Relaxed structures: Fm-3m MgSe(100) on Fm-3m MgS(100)

9 cells of MgSe(100) on 10 of MgS(100), with [01-1] along [01-2]; the film is strained by +0.2% and +0.2% in the plane and +0.1% along its normal. The learned potential PET-MAD placed the film on the substrate, for up to three pairs of terminations. DFT then relaxed up to 6 Å on each side of the interface, with the rest of the substrate held and the rest of the film rigid, and the same atoms of each slab alone.

The interface (133 Mg, 70 S and 63 Se atoms), relaxed in r2SCAN+rVV10:
266
Lattice="3.6629 10.9889 0 -10.9889 3.6629 0 0 0 50.4" pbc="T T F"
S -1.833 1.828 7.606
S -9.159 5.491 7.606
S -5.496 5.491 7.606
S -1.833 5.491 7.606
S 1.83 5.491 7.606
S -5.496 9.153 7.606
S -1.833 9.154 7.606
S 1.83 9.153 7.606
S -5.496 12.816 7.606
S -1.833 12.816 7.606
Mg -7.329 3.662 7.79
Mg -3.666 3.662 7.79
Mg -0.003 3.662 7.79
Mg -7.329 7.325 7.79
Mg -3.666 7.325 7.79
Mg -0.003 7.325 7.79
Mg -7.329 10.988 7.79
Mg -3.666 10.988 7.79
Mg -0.003 10.988 7.79
Mg 3.66 10.988 7.79
Mg -5.495 1.831 10.218
Mg -1.832 1.831 10.218
Mg -9.158 5.494 10.218
Mg -5.495 5.494 10.218
Mg -1.832 5.494 10.218
Mg 1.831 5.493 10.218
Mg -5.495 9.156 10.218
Mg -1.832 9.156 10.218
Mg 1.831 9.156 10.218
Mg -5.495 12.819 10.218
S -7.327 3.66 10.298
S -3.664 3.66 10.298
S -0.001 3.66 10.298
S -7.327 7.323 10.298
S -3.664 7.323 10.298
S -0.001 7.323 10.298
S -7.327 10.986 10.298
S -3.664 10.986 10.298
S -0.001 10.986 10.298
S 3.662 10.986 10.298
Mg 0 0 12.861
S -5.494 1.832 12.861
S -1.831 1.831 12.861
Mg -7.326 3.663 12.861
Mg -3.663 3.663 12.861
Mg 0 3.663 12.861
S -9.157 5.494 12.861
S -5.494 5.494 12.861
S -1.832 5.494 12.861
S 1.831 5.494 12.861
Mg -7.326 7.326 12.861
Mg -3.663 7.326 12.861
Mg 0 7.326 12.861
S -5.494 9.157 12.861
S -1.831 9.157 12.861
S 1.831 9.157 12.861
Mg -7.326 10.989 12.861
Mg -3.663 10.989 12.861
Mg 0 10.989 12.861
S -5.494 12.82 12.861
S 0 0 15.452
Mg -5.494 1.831 15.452
Mg -1.831 1.831 15.452
S -7.326 3.663 15.452
S -3.663 3.663 15.452
S 0 3.663 15.452
Mg -9.157 5.494 15.452
Mg -5.494 5.494 15.452
Mg -1.832 5.494 15.452
Mg 1.832 5.494 15.452
S -7.326 7.326 15.452
S -3.663 7.326 15.452
S 0 7.326 15.452
Mg -5.494 9.157 15.452
Mg -1.831 9.157 15.452
Mg 1.831 9.157 15.452
S -7.326 10.989 15.452
S -3.663 10.989 15.452
S 0 10.989 15.452
Mg -5.494 12.82 15.452
Mg 0 0 18.042
S -5.494 1.831 18.042
S -1.831 1.831 18.042
Mg -7.326 3.663 18.042
Mg -3.663 3.663 18.042
Mg 0 3.663 18.042
S -9.157 5.494 18.042
S -5.494 5.494 18.042
S -1.832 5.494 18.042
S 1.832 5.494 18.042
Mg -7.326 7.326 18.042
Mg -3.663 7.326 18.042
Mg 0 7.326 18.042
S -5.494 9.157 18.042
S -1.831 9.157 18.042
S 1.831 9.157 18.042
Mg -7.326 10.989 18.042
Mg -3.663 10.989 18.042
Mg 0 10.989 18.042
S -5.494 12.82 18.042
S -3.666 3.667 20.533
Mg -1.792 1.85 20.633
S -7.345 3.617 20.59
S 0.02 3.717 20.593
Mg -5.537 5.483 20.64
Mg -1.845 5.537 20.639
S -3.713 7.345 20.596
S 0.051 10.969 20.587
Mg -1.816 12.78 20.635
S -7.285 14.618 20.647
Mg -9.158 5.501 20.654
Mg 1.822 5.538 20.677
S -7.361 7.365 20.661
S 0.04 7.362 20.655
Mg -5.533 9.144 20.676
Mg -1.828 9.155 20.653
Mg 1.878 9.171 20.682
S -3.696 10.95 20.653
Mg -5.477 12.778 20.678
S -7.32 10.988 20.768
Mg -3.668 3.663 22.979
Mg -7.268 3.572 23.089
Mg -0.067 3.762 23.1
Mg -3.755 7.26 23.102
Mg 0.097 11.048 23.085
S -1.778 1.926 23.153
Mg -10.903 3.742 23.224
S -5.561 5.4 23.171
S -9.167 5.502 23.183
S -1.926 5.553 23.165
Mg -0.06 7.42 23.248
S -1.822 9.155 23.181
Mg -3.582 10.899 23.242
S -1.736 12.759 23.159
Mg -7.42 7.262 23.265
S 1.946 9.314 23.447
Mg -7.313 10.996 23.449
S 1.686 5.602 23.466
S -5.584 9.005 23.472
S -5.33 12.722 23.455
Se -7.279 11.002 26.232
Se -9.871 3.726 26.302
Mg 1.346 5.975 26.257
Se -8.309 7.274 26.278
Se -0.001 8.389 26.287
Mg -5.905 8.637 26.252
Mg 2.356 9.71 26.284
Se -3.55 9.954 26.29
Mg -4.908 12.366 26.272
Se -2.538 1.168 26.408
Se -6.096 2.614 26.409
Se -1.091 4.723 26.393
Se -4.648 6.175 26.394
Mg 0.054 2.397 26.598
Mg -3.583 3.671 26.647
Mg -7.19 4.965 26.595
Mg -2.326 7.321 26.594
Mg -1.233 11.072 26.6
Mg -2.404 1.184 29.101
Mg -6.086 2.48 29.106
Mg -9.765 3.647 29.069
Mg -1.108 4.865 29.098
Se 1.328 6.07 29.063
Mg -4.789 6.162 29.101
Mg -8.419 7.362 29.076
Mg 0.087 8.494 29.068
Se -6 8.6 29.06
Se 2.461 9.732 29.071
Mg -3.627 9.841 29.074
Mg -7.265 10.997 29.079
Se -4.865 12.261 29.067
Se 0.081 2.419 29.177
Se -3.597 3.674 29.201
Se -7.273 4.931 29.174
Se -2.344 7.348 29.174
Se -1.192 10.982 29.177
Se -2.378 1.231 31.847
Se -6.041 2.452 31.847
Mg 0.064 2.452 31.847
Se -9.704 3.673 31.847
Mg -3.599 3.673 31.847
Mg -7.262 4.894 31.847
Se -1.157 4.894 31.847
Se -4.82 6.115 31.847
Mg 1.285 6.115 31.847
Se -8.483 7.336 31.847
Mg -2.378 7.336 31.847
Mg -6.041 8.557 31.847
Se 0.064 8.557 31.847
Se -3.599 9.778 31.847
Mg 2.506 9.778 31.847
Se -7.262 10.999 31.847
Mg -1.157 10.999 31.847
Mg -4.82 12.22 31.847
Mg -2.378 1.231 34.576
Mg -6.041 2.452 34.576
Se 0.064 2.452 34.576
Mg -9.704 3.673 34.576
Se -3.599 3.673 34.576
Se -7.262 4.894 34.576
Mg -1.157 4.894 34.576
Mg -4.82 6.115 34.576
Se 1.285 6.115 34.576
Mg -8.483 7.336 34.576
Se -2.378 7.336 34.576
Se -6.041 8.557 34.576
Mg 0.064 8.557 34.576
Mg -3.599 9.778 34.576
Se 2.506 9.778 34.576
Mg -7.262 10.999 34.576
Se -1.157 10.999 34.576
Se -4.82 12.22 34.576
Se -2.378 1.231 37.305
Se -6.041 2.452 37.305
Mg 0.064 2.452 37.305
Se -9.704 3.673 37.305
Mg -3.599 3.673 37.305
Mg -7.262 4.894 37.305
Se -1.157 4.894 37.305
Se -4.82 6.115 37.305
Mg 1.285 6.115 37.305
Se -8.483 7.336 37.305
Mg -2.378 7.336 37.305
Mg -6.041 8.557 37.305
Se 0.064 8.557 37.305
Se -3.599 9.778 37.305
Mg 2.506 9.778 37.305
Se -7.262 10.999 37.305
Mg -1.157 10.999 37.305
Mg -4.82 12.22 37.305
Se 0.062 2.451 39.99
Se -3.601 3.672 39.99
Se -7.264 4.893 39.99
Se 1.283 6.114 39.99
Se -2.38 7.335 39.99
Se -6.043 8.556 39.99
Se 2.504 9.777 39.99
Se -1.159 10.998 39.99
Se -4.822 12.219 39.99
Mg -2.377 1.234 40.096
Mg -6.04 2.455 40.096
Mg -9.703 3.676 40.096
Mg -1.156 4.897 40.096
Mg -4.819 6.118 40.096
Mg -8.482 7.339 40.096
Mg 0.065 8.56 40.096
Mg -3.598 9.781 40.096
Mg -7.261 11.002 40.096
Mg 0.067 2.452 42.619
Mg -3.596 3.673 42.619
Mg -7.259 4.894 42.619
Mg 1.288 6.115 42.619
Mg -2.375 7.336 42.619
Mg -6.038 8.557 42.619
Mg 2.509 9.778 42.619
Mg -1.154 10.999 42.619
Mg -4.817 12.22 42.619
Se -2.373 1.226 42.83
Se -6.036 2.447 42.83
Se -9.699 3.668 42.83
Se -1.153 4.889 42.83
Se -4.815 6.11 42.83
Se -8.478 7.331 42.83
Se 0.068 8.552 42.83
Se -3.595 9.773 42.83
Se -7.257 10.994 42.83

The strained slab of Fm-3m MgSe(100) alone (63 Mg and 63 Se atoms), relaxed in r2SCAN+rVV10:
126
Lattice="3.6629 10.9889 0 -10.9889 3.6629 0 0 0 30.24" pbc="T T F"
Se -2.373 1.229 6.846
Se -6.036 2.45 6.846
Se -9.699 3.671 6.846
Se -1.153 4.892 6.846
Se -4.815 6.113 6.846
Se -8.478 7.334 6.846
Se 0.068 8.555 6.846
Se -3.594 9.776 6.846
Se -7.257 10.997 6.846
Mg 0.068 2.451 7.079
Mg -3.595 3.672 7.079
Mg -7.258 4.893 7.079
Mg 1.289 6.114 7.079
Mg -2.374 7.335 7.079
Mg -6.037 8.556 7.079
Mg 2.51 9.777 7.079
Mg -1.153 10.998 7.079
Mg -4.816 12.219 7.079
Mg -2.373 1.23 9.601
Mg -6.036 2.451 9.601
Mg -9.699 3.672 9.601
Mg -1.152 4.893 9.601
Mg -4.815 6.114 9.601
Mg -8.478 7.335 9.601
Mg 0.069 8.556 9.601
Mg -3.594 9.777 9.601
Mg -7.257 10.998 9.601
Se 0.069 2.45 9.693
Se -3.594 3.671 9.693
Se -7.257 4.892 9.693
Se 1.29 6.113 9.693
Se -2.373 7.334 9.693
Se -6.036 8.555 9.693
Se 2.511 9.776 9.693
Se -1.152 10.997 9.693
Se -4.815 12.218 9.693
Se -2.372 1.23 12.391
Se -6.035 2.451 12.391
Mg 0.07 2.451 12.391
Se -9.698 3.672 12.391
Mg -3.593 3.672 12.391
Mg -7.256 4.893 12.391
Se -1.151 4.893 12.391
Se -4.814 6.114 12.391
Mg 1.291 6.114 12.391
Se -8.477 7.335 12.391
Mg -2.372 7.335 12.391
Mg -6.035 8.556 12.391
Se 0.07 8.556 12.391
Se -3.593 9.777 12.391
Mg 2.512 9.777 12.391
Se -7.256 10.998 12.391
Mg -1.151 10.998 12.391
Mg -4.814 12.219 12.391
Mg -2.372 1.23 15.12
Mg -6.035 2.451 15.12
Se 0.07 2.451 15.12
Mg -9.698 3.672 15.12
Se -3.593 3.672 15.12
Se -7.256 4.893 15.12
Mg -1.151 4.893 15.12
Mg -4.814 6.114 15.12
Se 1.291 6.114 15.12
Mg -8.477 7.335 15.12
Se -2.372 7.335 15.12
Se -6.035 8.556 15.12
Mg 0.07 8.556 15.12
Mg -3.593 9.777 15.12
Se 2.512 9.777 15.12
Mg -7.256 10.998 15.12
Se -1.151 10.998 15.12
Se -4.814 12.219 15.12
Se -2.372 1.23 17.849
Se -6.035 2.451 17.849
Mg 0.07 2.451 17.849
Se -9.698 3.672 17.849
Mg -3.593 3.672 17.849
Mg -7.256 4.893 17.849
Se -1.151 4.893 17.849
Se -4.814 6.114 17.849
Mg 1.291 6.114 17.849
Se -8.477 7.335 17.849
Mg -2.372 7.335 17.849
Mg -6.035 8.556 17.849
Se 0.07 8.556 17.849
Se -3.593 9.777 17.849
Mg 2.512 9.777 17.849
Se -7.256 10.998 17.849
Mg -1.151 10.998 17.849
Mg -4.814 12.219 17.849
Se 0.067 2.45 20.534
Se -3.595 3.671 20.534
Se -7.258 4.892 20.534
Se 1.288 6.113 20.534
Se -2.375 7.334 20.534
Se -6.037 8.555 20.534
Se 2.51 9.776 20.534
Se -1.153 10.997 20.534
Se -4.816 12.218 20.534
Mg -2.371 1.233 20.64
Mg -6.034 2.454 20.64
Mg -9.697 3.675 20.64
Mg -1.15 4.896 20.64
Mg -4.813 6.117 20.64
Mg -8.476 7.338 20.64
Mg 0.071 8.559 20.64
Mg -3.592 9.78 20.64
Mg -7.255 11.001 20.64
Mg 0.073 2.451 23.163
Mg -3.59 3.672 23.163
Mg -7.253 4.893 23.163
Mg 1.294 6.114 23.163
Mg -2.369 7.335 23.163
Mg -6.032 8.556 23.163
Mg 2.515 9.777 23.163
Mg -1.148 10.998 23.163
Mg -4.811 12.219 23.163
Se -2.368 1.225 23.375
Se -6.031 2.446 23.375
Se -9.694 3.667 23.375
Se -1.147 4.888 23.375
Se -4.81 6.109 23.375
Se -8.473 7.33 23.375
Se 0.074 8.551 23.375
Se -3.589 9.772 23.375
Se -7.252 10.993 23.375
